Relaxed structures: P4mm PbTiO3(100) on R3m InSe(0001)

5 cells of PbTiO3(100) on 6 of InSe(0001), with [010] along [1-210]; the film is strained by +3.2% and +1.1% in the plane and −1.3% along its normal. The learned potential PET-MAD placed the film on the substrate, for up to three pairs of terminations. DFT then relaxed up to 6 Å on each side of the interface, with the rest of the substrate held and the rest of the film rigid, and the same atoms of each slab alone.

The interface (36 In, 75 O, 25 Pb, 36 Se and 25 Ti atoms), relaxed in r2SCAN+rVV10:
197
Lattice="4.022 0 0 0 20.8989 0 0 0 56" pbc="T T F"
Se 0.005 0.006 6.848
Se 2.016 3.489 6.848
Se 0.005 6.972 6.848
Se 2.016 10.455 6.848
Se 0.005 13.938 6.848
Se 2.016 17.422 6.848
In 0.005 2.328 8.121
In 2.016 5.812 8.121
In 0.005 9.295 8.121
In 2.016 12.778 8.121
In 0.005 16.261 8.121
In 2.016 19.744 8.121
In 0 2.322 10.916
In 2.011 5.805 10.916
In 0 9.288 10.916
In 2.011 12.772 10.916
In 0 16.255 10.916
In 2.011 19.738 10.916
Se 0 0 12.187
Se 2.011 3.483 12.187
Se 0 6.966 12.187
Se 2.011 10.45 12.187
Se 0 13.933 12.187
Se 2.011 17.416 12.187
Se 0 2.322 15.291
Se 2.011 5.805 15.291
Se 0 9.288 15.291
Se 2.011 12.772 15.291
Se 0 16.255 15.291
Se 2.011 19.738 15.291
In 2.011 1.161 16.561
In 0 4.644 16.561
In 2.011 8.127 16.561
In 0 11.611 16.561
In 2.011 15.094 16.561
In 0 18.577 16.561
In 2.011 1.161 19.349
In 0 4.644 19.349
In 2.011 8.127 19.349
In 0 11.611 19.349
In 2.011 15.094 19.349
In 0 18.577 19.349
Se 0 2.322 20.619
Se 2.011 5.805 20.619
Se 0 9.288 20.619
Se 2.011 12.772 20.619
Se 0 16.255 20.619
Se 2.011 19.738 20.619
Se 2.011 1.161 23.723
Se 0 4.644 23.723
Se 2.011 8.127 23.723
Se 0 11.611 23.723
Se 2.011 15.094 23.723
Se 0 18.577 23.723
In 2.012 3.487 24.999
In 0 6.967 24.983
In 2.011 10.461 25.002
In 0 13.938 24.987
In 2.011 17.408 24.98
In 0 20.889 24.981
In 2.002 17.32 27.748
In 2.029 3.444 27.802
In 0.002 6.984 27.766
In 2.014 10.485 27.801
In 0 13.969 27.76
In 4.019 20.864 27.766
Se 2.009 1.124 29.048
Se 0.02 4.642 29.033
Se 2.012 8.136 29.031
Se 4.012 18.496 28.98
Se 0.003 11.661 29.05
Se 2.011 15.061 29.071
O 2.092 4.635 31.824
O 0.029 6.739 31.846
O 1.974 17.188 31.756
O 2.059 12.758 31.941
O 0.017 14.718 31.875
O 0.058 2.357 31.979
Ti 3.952 4.99 31.97
Ti 0.092 17.595 31.986
O 0.069 19.338 32.009
O 2.099 0.403 32.11
O 2.075 8.748 32.093
Ti 3.896 8.908 32.149
O 0.035 10.704 32.065
Ti 3.919 12.933 32.056
Ti 3.922 0.563 32.173
Pb 1.979 15.313 33.303
Pb 1.955 2.87 33.446
O 0.022 17.098 33.721
O 0.067 4.647 33.769
Pb 1.937 11.12 33.796
Pb 1.929 6.996 33.93
O 0.036 8.602 33.934
O 0.012 12.81 33.873
O 0.058 0.351 33.971
Pb 1.983 19.577 34.036
O 0.026 19.074 35.73
O 2.041 0.382 35.831
Ti 4.009 0.771 35.847
O 0.024 2.511 35.8
O 2.067 4.569 35.788
Ti 3.934 4.811 35.786
O 0.016 6.591 35.794
O 2.027 8.69 35.797
Ti 3.98 9.02 35.844
O 4.019 10.766 35.789
O 2.002 12.899 35.81
Ti 0.052 13.247 35.799
O 0.035 14.999 35.754
O 2.072 17.071 35.76
Ti 3.93 17.285 35.764
O 0.013 0.291 37.703
Pb 2.021 2.963 37.703
O 0.013 4.471 37.703
Pb 2.021 7.143 37.703
O 0.013 8.651 37.703
Pb 2.021 11.323 37.703
O 0.013 12.831 37.703
Pb 2.021 15.503 37.703
O 0.013 17.011 37.703
Pb 2.021 19.683 37.703
O 2.024 0.334 39.625
Ti 0.012 0.676 39.625
O 0.013 2.418 39.627
O 2.024 4.514 39.625
Ti 0.012 4.856 39.625
O 0.013 6.598 39.627
O 2.024 8.694 39.625
Ti 0.012 9.036 39.625
O 0.013 10.777 39.627
O 2.024 12.874 39.625
Ti 0.012 13.216 39.625
O 0.013 14.957 39.627
O 2.024 17.053 39.625
Ti 0.012 17.396 39.625
O 0.013 19.137 39.627
O 0.013 0.291 41.548
Pb 2.021 2.963 41.548
O 0.013 4.471 41.548
Pb 2.021 7.143 41.548
O 0.013 8.651 41.548
Pb 2.021 11.323 41.548
O 0.013 12.831 41.548
Pb 2.021 15.503 41.548
O 0.013 17.011 41.548
Pb 2.021 19.683 41.548
O 2.024 0.334 43.47
Ti 0.012 0.676 43.469
O 0.013 2.418 43.471
O 2.024 4.514 43.47
Ti 0.012 4.856 43.469
O 0.013 6.598 43.471
O 2.024 8.694 43.47
Ti 0.012 9.036 43.469
O 0.013 10.777 43.471
O 2.024 12.874 43.47
Ti 0.012 13.216 43.469
O 0.013 14.957 43.471
O 2.024 17.053 43.47
Ti 0.012 17.396 43.469
O 0.013 19.137 43.471
Pb 2.03 2.958 45.347
Pb 2.03 7.138 45.347
Pb 2.03 11.318 45.347
Pb 2.03 15.498 45.347
Pb 2.03 19.677 45.347
O 0.009 0.285 45.371
O 0.009 4.465 45.371
O 0.009 8.645 45.371
O 0.009 12.825 45.371
O 0.009 17.004 45.371
O 2.02 0.32 47.315
Ti 0.021 0.679 47.344
O 0.004 2.447 47.325
O 2.02 4.5 47.315
Ti 0.021 4.859 47.344
O 0.004 6.627 47.325
O 2.02 8.68 47.315
Ti 0.021 9.039 47.344
O 0.004 10.807 47.325
O 2.02 12.86 47.315
Ti 0.021 13.219 47.344
O 0.004 14.987 47.325
O 2.02 17.039 47.315
Ti 0.021 17.398 47.344
O 0.004 19.166 47.325
Pb 2.043 3.119 49.139
Pb 2.043 7.299 49.139
Pb 2.043 11.479 49.139
Pb 2.043 15.658 49.139
Pb 2.043 19.838 49.139
O 0.011 0.269 49.164
O 0.011 4.449 49.164
O 0.011 8.629 49.164
O 0.011 12.809 49.164
O 0.011 16.988 49.164

The strained slab of P4mm PbTiO3(100) alone (75 O, 25 Pb and 25 Ti atoms), relaxed in r2SCAN+rVV10:
125
Lattice="4.022 0 0 0 20.8989 0 0 0 30.72" pbc="T T F"
O 2.096 4.591 6.724
O 2.104 17.097 6.686
O 0.049 6.696 6.824
O 0.05 14.742 6.849
O 0.044 19.233 6.773
O 2.087 0.35 6.922
O 0.049 2.284 6.891
Ti 3.983 4.95 6.923
O 2.106 8.751 6.857
O 0.055 10.771 6.855
O 2.082 12.802 6.899
Ti 3.977 17.493 6.898
Ti 3.908 0.475 7.014
Ti 3.923 8.987 6.976
Ti 3.928 12.944 6.992
Pb 1.975 15.278 8.245
Pb 1.971 2.769 8.293
O 0.07 4.611 8.686
Pb 1.941 7.028 8.715
O 0.069 17.124 8.655
O 0.037 0.25 8.821
O 0.057 8.696 8.771
Pb 1.936 11.135 8.753
O 0.041 12.767 8.801
Pb 1.941 19.52 8.902
O 2.034 0.332 10.697
Ti 4.012 0.715 10.72
O 0.022 2.452 10.675
O 2.077 4.566 10.702
Ti 3.932 4.818 10.682
O 0.021 6.598 10.657
O 2.044 8.688 10.678
Ti 3.979 8.993 10.724
O 0.016 10.746 10.701
O 2.043 12.876 10.7
Ti 3.989 13.234 10.711
O 0.02 14.981 10.661
O 2.075 17.069 10.677
Ti 3.934 17.29 10.673
O 0.024 19.074 10.652
O 0.021 0.272 12.595
Pb 2.029 2.944 12.595
O 0.021 4.452 12.595
Pb 2.029 7.124 12.595
O 0.021 8.632 12.595
Pb 2.029 11.304 12.595
O 0.021 12.811 12.595
Pb 2.029 15.484 12.595
O 0.021 16.991 12.595
Pb 2.029 19.663 12.595
O 2.032 0.315 14.516
Ti 0.02 0.657 14.516
O 0.021 2.398 14.518
O 2.032 4.495 14.516
Ti 0.02 4.837 14.516
O 0.021 6.578 14.518
O 2.032 8.675 14.516
Ti 0.02 9.017 14.516
O 0.021 10.758 14.518
O 2.032 12.854 14.516
Ti 0.02 13.197 14.516
O 0.021 14.938 14.518
O 2.032 17.034 14.516
Ti 0.02 17.376 14.516
O 0.021 19.118 14.518
O 0.021 0.272 16.439
Pb 2.029 2.944 16.439
O 0.021 4.452 16.439
Pb 2.029 7.124 16.439
O 0.021 8.632 16.439
Pb 2.029 11.304 16.439
O 0.021 12.811 16.439
Pb 2.029 15.484 16.439
O 0.021 16.991 16.439
Pb 2.029 19.663 16.439
O 2.032 0.315 18.361
Ti 0.02 0.657 18.36
O 0.021 2.398 18.362
O 2.032 4.495 18.361
Ti 0.02 4.837 18.36
O 0.021 6.578 18.362
O 2.032 8.675 18.361
Ti 0.02 9.017 18.36
O 0.021 10.758 18.362
O 2.032 12.854 18.361
Ti 0.02 13.197 18.36
O 0.021 14.938 18.362
O 2.032 17.034 18.361
Ti 0.02 17.376 18.36
O 0.021 19.118 18.362
Pb 2.038 2.939 20.238
Pb 2.038 7.119 20.238
Pb 2.038 11.299 20.238
Pb 2.038 15.478 20.238
Pb 2.038 19.658 20.238
O 0.017 0.266 20.262
O 0.017 4.446 20.262
O 0.017 8.625 20.262
O 0.017 12.805 20.262
O 0.017 16.985 20.262
O 2.029 0.301 22.206
Ti 0.029 0.66 22.235
O 0.012 2.428 22.216
O 2.029 4.481 22.206
Ti 0.029 4.84 22.235
O 0.012 6.608 22.216
O 2.029 8.661 22.206
Ti 0.029 9.02 22.235
O 0.013 10.787 22.216
O 2.029 12.84 22.206
Ti 0.029 13.199 22.235
O 0.013 14.967 22.216
O 2.029 17.02 22.206
Ti 0.029 17.379 22.235
O 0.013 19.147 22.216
Pb 2.051 3.1 24.03
Pb 2.051 7.279 24.03
Pb 2.051 11.459 24.03
Pb 2.051 15.639 24.03
Pb 2.051 19.819 24.03
O 0.019 0.25 24.055
O 0.019 4.43 24.055
O 0.019 8.61 24.055
O 0.019 12.789 24.055
O 0.019 16.969 24.055

The interface (36 In, 75 O, 25 Pb, 36 Se and 25 Ti atoms), relaxed in r2SCAN+rVV10:
197
Lattice="4.022 0 0 0 20.8989 0 0 0 56" pbc="T T F"
Se 0.005 0.006 6.663
Se 2.016 3.489 6.663
Se 0.005 6.972 6.663
Se 2.016 10.455 6.663
Se 0.005 13.938 6.663
Se 2.016 17.422 6.663
In 0.005 2.328 7.936
In 2.016 5.812 7.936
In 0.005 9.295 7.936
In 2.016 12.778 7.936
In 0.005 16.261 7.936
In 2.016 19.744 7.936
In 0 2.322 10.732
In 2.011 5.805 10.732
In 0 9.288 10.732
In 2.011 12.772 10.732
In 0 16.255 10.732
In 2.011 19.738 10.732
Se 0 0 12.002
Se 2.011 3.483 12.002
Se 0 6.966 12.002
Se 2.011 10.45 12.002
Se 0 13.933 12.002
Se 2.011 17.416 12.002
Se 0 2.322 15.107
Se 2.011 5.805 15.107
Se 0 9.288 15.107
Se 2.011 12.772 15.107
Se 0 16.255 15.107
Se 2.011 19.738 15.107
In 2.011 1.161 16.376
In 0 4.644 16.376
In 2.011 8.127 16.376
In 0 11.611 16.376
In 2.011 15.094 16.376
In 0 18.577 16.376
In 2.011 1.161 19.164
In 0 4.644 19.164
In 2.011 8.127 19.164
In 0 11.611 19.164
In 2.011 15.094 19.164
In 0 18.577 19.164
Se 0 2.322 20.435
Se 2.011 5.805 20.435
Se 0 9.288 20.435
Se 2.011 12.772 20.435
Se 0 16.255 20.435
Se 2.011 19.738 20.435
Se 2.011 1.161 23.539
Se 0 4.644 23.539
Se 2.011 8.127 23.539
Se 0 11.611 23.539
Se 2.011 15.094 23.539
Se 0 18.577 23.539
In 4.02 0.002 24.807
In 2.012 3.483 24.814
In 0.001 6.965 24.804
In 2.01 10.446 24.796
In 0 13.936 24.798
In 2.012 17.42 24.805
In 4.021 0.011 27.594
In 2.008 3.476 27.608
In 0.021 6.959 27.591
In 2.001 10.418 27.574
In 0.01 13.95 27.58
In 2.015 17.412 27.591
Se 4.01 11.604 28.807
Se 2.003 1.152 28.886
Se 0 4.646 28.877
Se 2.034 8.118 28.872
Se 2.022 15.093 28.866
Se 0.007 18.571 28.852
O 2.576 1.639 32.119
O 2.472 5.792 32.09
Pb 0.629 7.188 32.135
O 2.466 10.038 32.106
O 2.487 14.148 32.112
Pb 0.288 15.559 32.149
O 2.535 18.374 32.091
Pb 0.389 19.748 32.132
Pb 0.669 3.009 32.157
Pb 0.519 11.418 32.188
Ti 2.574 1.243 33.934
O 2.493 3.646 33.937
Ti 2.555 5.424 33.914
O 2.429 7.823 33.895
Ti 2.5 9.606 33.913
Ti 2.436 13.787 33.935
O 2.56 16.196 33.905
Ti 2.472 17.979 33.91
O 2.603 20.362 33.936
O 0.547 1.588 33.978
O 0.481 5.769 33.959
O 0.46 9.939 33.976
O 2.442 12.01 33.97
O 0.472 14.141 33.971
O 0.521 18.318 33.952
O 2.53 1.634 35.9
Pb 0.537 3.148 35.921
O 2.493 5.816 35.891
Pb 0.525 7.324 35.916
O 2.487 9.978 35.895
Pb 0.488 11.494 35.922
O 2.503 14.189 35.9
Pb 0.452 15.692 35.923
O 2.526 18.346 35.89
Pb 0.479 19.861 35.917
Ti 2.507 1.249 37.798
O 0.497 1.592 37.798
O 2.507 3.688 37.8
Ti 2.507 5.429 37.798
O 0.497 5.771 37.798
O 2.507 7.868 37.8
Ti 2.507 9.609 37.798
O 0.497 9.951 37.798
O 2.507 12.047 37.8
Ti 2.507 13.789 37.798
O 0.497 14.131 37.798
O 2.507 16.227 37.8
Ti 2.507 17.969 37.798
O 0.497 18.311 37.798
O 2.507 20.407 37.8
O 2.508 1.635 39.721
Pb 0.494 3.142 39.721
O 2.508 5.814 39.721
Pb 0.494 7.322 39.721
O 2.508 9.994 39.721
Pb 0.494 11.502 39.721
O 2.508 14.174 39.721
Pb 0.494 15.681 39.721
O 2.508 18.354 39.721
Pb 0.494 19.861 39.721
Ti 2.507 1.249 41.642
O 0.497 1.592 41.643
O 2.507 3.688 41.644
Ti 2.507 5.429 41.642
O 0.497 5.771 41.643
O 2.507 7.868 41.644
Ti 2.507 9.609 41.642
O 0.497 9.951 41.643
O 2.507 12.047 41.644
Ti 2.507 13.789 41.642
O 0.497 14.131 41.643
O 2.507 16.227 41.644
Ti 2.507 17.969 41.642
O 0.497 18.311 41.643
O 2.507 20.407 41.644
O 2.508 1.635 43.566
Pb 0.494 3.142 43.566
O 2.508 5.814 43.566
Pb 0.494 7.322 43.566
O 2.508 9.994 43.566
Pb 0.494 11.502 43.566
O 2.508 14.174 43.566
Pb 0.494 15.681 43.566
O 2.508 18.354 43.566
Pb 0.494 19.861 43.566
Ti 2.427 1.25 45.452
O 0.518 1.567 45.467
O 2.502 3.677 45.481
Ti 2.427 5.43 45.452
O 0.518 5.747 45.467
O 2.502 7.857 45.481
Ti 2.427 9.61 45.452
O 0.518 9.927 45.467
O 2.502 12.037 45.481
Ti 2.427 13.79 45.452
O 0.518 14.107 45.467
O 2.502 16.216 45.481
Ti 2.427 17.97 45.452
O 0.518 18.286 45.467
O 2.502 20.396 45.481
O 2.542 1.583 47.401
O 2.542 5.762 47.401
O 2.542 9.942 47.401
O 2.542 14.122 47.401
O 2.542 18.302 47.401
Pb 0.401 3.259 47.559
Pb 0.401 7.439 47.559
Pb 0.401 11.619 47.559
Pb 0.401 15.798 47.559
Pb 0.401 19.978 47.559
Ti 2.408 1.272 49.188
Ti 2.408 5.452 49.188
Ti 2.408 9.631 49.188
Ti 2.408 13.811 49.188
Ti 2.408 17.991 49.188
O 0.547 1.536 49.337
O 2.52 3.686 49.283
O 0.547 5.716 49.337
O 2.52 7.866 49.283
O 0.547 9.896 49.337
O 2.52 12.046 49.283
O 0.547 14.075 49.337
O 2.52 16.225 49.283
O 0.547 18.255 49.337
O 2.52 20.405 49.283

The strained slab of P4mm PbTiO3(100) alone (75 O, 25 Pb and 25 Ti atoms), relaxed in r2SCAN+rVV10:
125
Lattice="4.022 0 0 0 20.8989 0 0 0 30.24" pbc="T T F"
O 2.571 1.656 6.505
Pb 0.698 3.032 6.547
O 2.494 5.816 6.507
O 2.453 10.011 6.503
Pb 0.582 11.384 6.543
O 2.461 14.18 6.508
Pb 0.258 15.574 6.549
O 2.556 18.361 6.504
Pb 0.358 19.75 6.545
Pb 0.688 7.215 6.551
Ti 2.59 1.267 8.32
O 2.495 3.66 8.333
Ti 2.576 5.439 8.322
O 2.424 7.844 8.319
Ti 2.52 9.627 8.319
O 2.394 12.015 8.328
Ti 2.414 13.796 8.322
O 2.563 16.204 8.325
Ti 2.468 17.985 8.321
O 2.632 20.383 8.318
O 0.552 1.615 8.363
O 0.494 5.791 8.366
O 0.452 9.971 8.361
O 0.455 14.15 8.366
O 0.531 18.334 8.363
O 2.531 1.642 10.296
Pb 0.548 3.156 10.325
O 2.5 5.827 10.297
Pb 0.539 7.336 10.326
O 2.482 10.003 10.295
Pb 0.501 11.516 10.328
O 2.497 14.183 10.296
Pb 0.442 15.694 10.323
O 2.534 18.367 10.295
Pb 0.479 19.877 10.329
Ti 2.51 1.26 12.201
O 0.5 1.602 12.201
O 2.51 3.698 12.202
Ti 2.51 5.439 12.201
O 0.5 5.782 12.201
O 2.51 7.878 12.202
Ti 2.51 9.619 12.201
O 0.5 9.961 12.201
O 2.51 12.058 12.202
Ti 2.51 13.799 12.201
O 0.5 14.141 12.201
O 2.51 16.237 12.202
Ti 2.51 17.979 12.201
O 0.5 18.321 12.201
O 2.51 20.417 12.202
O 2.511 1.645 14.124
Pb 0.497 3.152 14.124
O 2.511 5.825 14.124
Pb 0.497 7.332 14.124
O 2.511 10.004 14.124
Pb 0.497 11.512 14.124
O 2.511 14.184 14.124
Pb 0.497 15.692 14.124
O 2.511 18.364 14.124
Pb 0.497 19.871 14.124
Ti 2.51 1.26 16.045
O 0.5 1.602 16.046
O 2.51 3.698 16.047
Ti 2.51 5.439 16.045
O 0.5 5.782 16.046
O 2.51 7.878 16.047
Ti 2.51 9.619 16.045
O 0.5 9.961 16.046
O 2.51 12.058 16.047
Ti 2.51 13.799 16.045
O 0.5 14.141 16.046
O 2.51 16.237 16.047
Ti 2.51 17.979 16.045
O 0.5 18.321 16.046
O 2.51 20.417 16.047
O 2.511 1.645 17.968
Pb 0.497 3.152 17.968
O 2.511 5.825 17.968
Pb 0.497 7.332 17.968
O 2.511 10.004 17.968
Pb 0.497 11.512 17.968
O 2.511 14.184 17.968
Pb 0.497 15.692 17.968
O 2.511 18.364 17.968
Pb 0.497 19.871 17.968
Ti 2.43 1.261 19.855
O 0.521 1.577 19.87
O 2.505 3.687 19.884
Ti 2.43 5.44 19.855
O 0.521 5.757 19.87
O 2.505 7.867 19.884
Ti 2.43 9.62 19.855
O 0.521 9.937 19.87
O 2.505 12.047 19.884
Ti 2.43 13.8 19.855
O 0.521 14.117 19.87
O 2.505 16.227 19.884
Ti 2.43 17.98 19.855
O 0.521 18.297 19.87
O 2.505 20.406 19.884
O 2.545 1.593 21.803
O 2.545 5.772 21.803
O 2.545 9.952 21.803
O 2.545 14.132 21.803
O 2.545 18.312 21.803
Pb 0.404 3.269 21.962
Pb 0.404 7.449 21.962
Pb 0.404 11.629 21.962
Pb 0.404 15.809 21.962
Pb 0.404 19.988 21.962
Ti 2.411 1.282 23.59
Ti 2.411 5.462 23.59
Ti 2.411 9.642 23.59
Ti 2.411 13.821 23.59
Ti 2.411 18.001 23.59
O 0.55 1.546 23.739
O 2.523 3.696 23.686
O 0.55 5.726 23.739
O 2.523 7.876 23.686
O 0.55 9.906 23.739
O 2.523 12.056 23.686
O 0.55 14.086 23.739
O 2.523 16.236 23.686
O 0.55 18.265 23.739
O 2.523 20.415 23.686
